Relaxed structures: P63/mmc Ta2GaC(0001) on Pm-3m ScPd3(111)

3 cells of Ta2GaC(0001) on 1 of ScPd3(111), with [01-10] along [10-1]; the film is strained by +4.6% and +4.6% in the plane and −4.7% along its normal. The learned potential PET-MAD placed the film on the substrate, for up to three pairs of terminations. DFT then relaxed up to 6 Å on each side of the interface, with the rest of the substrate held and the rest of the film rigid, and the same atoms of each slab alone.

The interface (6 C, 6 Ga, 18 Pd, 6 Sc and 12 Ta atoms), relaxed in r2SCAN+rVV10:
48
Lattice="5.6084 0 0 -2.8042 4.857 0 0 0 38.4" pbc="T T F"
Pd -0.003 1.642 6.859
Sc 2.801 1.623 6.934
Pd -1.388 4.039 6.859
Pd 1.379 4.04 6.861
Pd 1.398 0.812 9.121
Pd 4.206 0.811 9.121
Sc -0.006 3.239 9.092
Pd 2.8 3.243 9.121
Sc 0 0 11.399
Pd 2.804 0 11.399
Pd -1.402 2.429 11.399
Pd 1.402 2.429 11.399
Pd 0 1.619 13.688
Sc 2.804 1.619 13.688
Pd -1.402 4.048 13.688
Pd 1.402 4.048 13.688
Pd 1.389 0.845 15.977
Pd 4.176 0.766 15.963
Sc 0.01 3.23 15.972
Pd 2.844 3.202 15.98
Sc 2.799 4.796 18.057
Pd 4.291 2.269 18.325
Pd -0.123 4.853 18.331
Pd 1.494 2.492 18.429
Ta 0.824 1.363 20.706
Ta 3.604 2.989 20.68
Ta 0.858 4.556 20.679
C 2.708 1.344 21.795
C -0.12 2.976 21.802
C 2.704 4.591 21.879
Ta 4.556 1.36 22.984
Ta 1.758 2.958 22.997
Ta -1.025 4.585 22.983
Ga 0.826 1.345 25.06
Ga 3.631 2.964 25.06
Ga 0.827 4.583 25.06
Ta 4.564 1.348 27.115
Ta 1.76 2.967 27.115
Ta -1.044 4.586 27.115
C 2.699 1.346 28.297
C -0.105 2.965 28.297
C 2.699 4.584 28.297
Ta 0.83 1.346 29.468
Ta 3.634 2.965 29.468
Ta 0.83 4.584 29.468
Ga 4.575 1.344 31.541
Ga 1.771 2.963 31.541
Ga -1.033 4.582 31.541

The strained slab of P63/mmc Ta2GaC(0001) alone (6 C, 6 Ga and 12 Ta atoms), relaxed in r2SCAN+rVV10:
24
Lattice="5.6084 0 0 -2.8042 4.857 0 0 0 24" pbc="T T F"
Ta 0.815 1.294 6.583
Ta 3.619 2.912 6.583
Ta 0.815 4.532 6.583
C 2.685 1.295 7.685
C -0.119 2.914 7.685
C 2.685 4.533 7.685
Ta 4.556 1.298 8.867
Ta 1.752 2.917 8.867
Ta -1.053 4.536 8.867
Ga 0.815 1.293 10.942
Ga 3.62 2.912 10.942
Ga 0.815 4.531 10.942
Ta 4.553 1.296 12.997
Ta 1.749 2.915 12.997
Ta -1.055 4.534 12.997
C 2.688 1.294 14.179
C -0.117 2.913 14.179
C 2.688 4.532 14.179
Ta 0.819 1.294 15.35
Ta 3.623 2.913 15.35
Ta 0.819 4.532 15.35
Ga 4.564 1.293 17.424
Ga 1.76 2.912 17.424
Ga -1.044 4.531 17.424

The interface (6 C, 6 Ga, 18 Pd, 6 Sc and 12 Ta atoms), relaxed in r2SCAN+rVV10:
48
Lattice="5.6084 0 0 -2.8042 4.857 0 0 0 38.4" pbc="T T F"
Pd -0.003 1.642 6.992
Pd -1.388 4.039 6.992
Pd 1.379 4.04 6.994
Sc 2.801 1.623 7.067
Sc -0.006 3.239 9.226
Pd 1.398 0.812 9.255
Pd 4.206 0.811 9.255
Pd 2.8 3.243 9.255
Sc 0 0 11.532
Pd 2.804 0 11.532
Pd -1.402 2.429 11.532
Pd 1.402 2.429 11.532
Pd 0 1.619 13.822
Sc 2.804 1.619 13.822
Pd -1.402 4.048 13.822
Pd 1.402 4.048 13.822
Pd 1.424 0.826 16.148
Pd 4.186 0.779 16.095
Sc -0.016 3.23 16.098
Pd 2.776 3.238 16.088
Sc 0.058 0.047 18.205
Pd 4.122 2.377 18.302
Pd 1.409 2.508 18.54
Pd -0.016 4.838 18.57
Ga -0.823 2.921 20.518
Ga 1.765 1.14 20.597
Ga 1.529 4.322 20.595
Ta -0.171 1.165 22.675
Ta 2.64 2.801 22.694
Ta -0.176 4.428 22.74
C 0.775 2.782 23.841
C 3.577 1.194 23.855
C -2.049 4.425 23.86
Ta 1.699 1.184 25.025
Ta -1.101 2.797 25.024
Ta 1.701 4.421 25.022
Ga -0.172 1.179 27.078
Ga 2.633 2.798 27.078
Ga -0.172 4.417 27.078
Ta 1.696 1.186 29.146
Ta -1.108 2.805 29.146
Ta 1.696 4.424 29.146
C 3.566 1.185 30.271
C 0.762 2.804 30.271
C -2.042 4.423 30.271
Ta -0.173 1.184 31.445
Ta 2.631 2.803 31.445
Ta -0.173 4.422 31.445

The strained slab of P63/mmc Ta2GaC(0001) alone (6 C, 6 Ga and 12 Ta atoms), relaxed in r2SCAN+rVV10:
24
Lattice="5.6084 0 0 -2.8042 4.857 0 0 0 24" pbc="T T F"
Ga 1.698 1.166 6.596
Ga -1.106 2.785 6.596
Ga 1.698 4.404 6.596
Ta -0.17 1.172 8.699
Ta 2.634 2.791 8.699
Ta -0.17 4.41 8.699
C 3.571 1.176 9.857
C 0.767 2.795 9.857
C -2.038 4.414 9.857
Ta 1.701 1.176 11.018
Ta -1.103 2.795 11.018
Ta 1.701 4.414 11.018
Ga -0.168 1.173 13.058
Ga 2.636 2.792 13.058
Ga -0.168 4.411 13.058
Ta 1.7 1.18 15.125
Ta -1.104 2.799 15.125
Ta 1.7 4.418 15.125
C 3.57 1.179 16.25
C 0.766 2.798 16.25
C -2.038 4.417 16.25
Ta -0.169 1.178 17.424
Ta 2.635 2.797 17.424
Ta -0.17 4.416 17.424
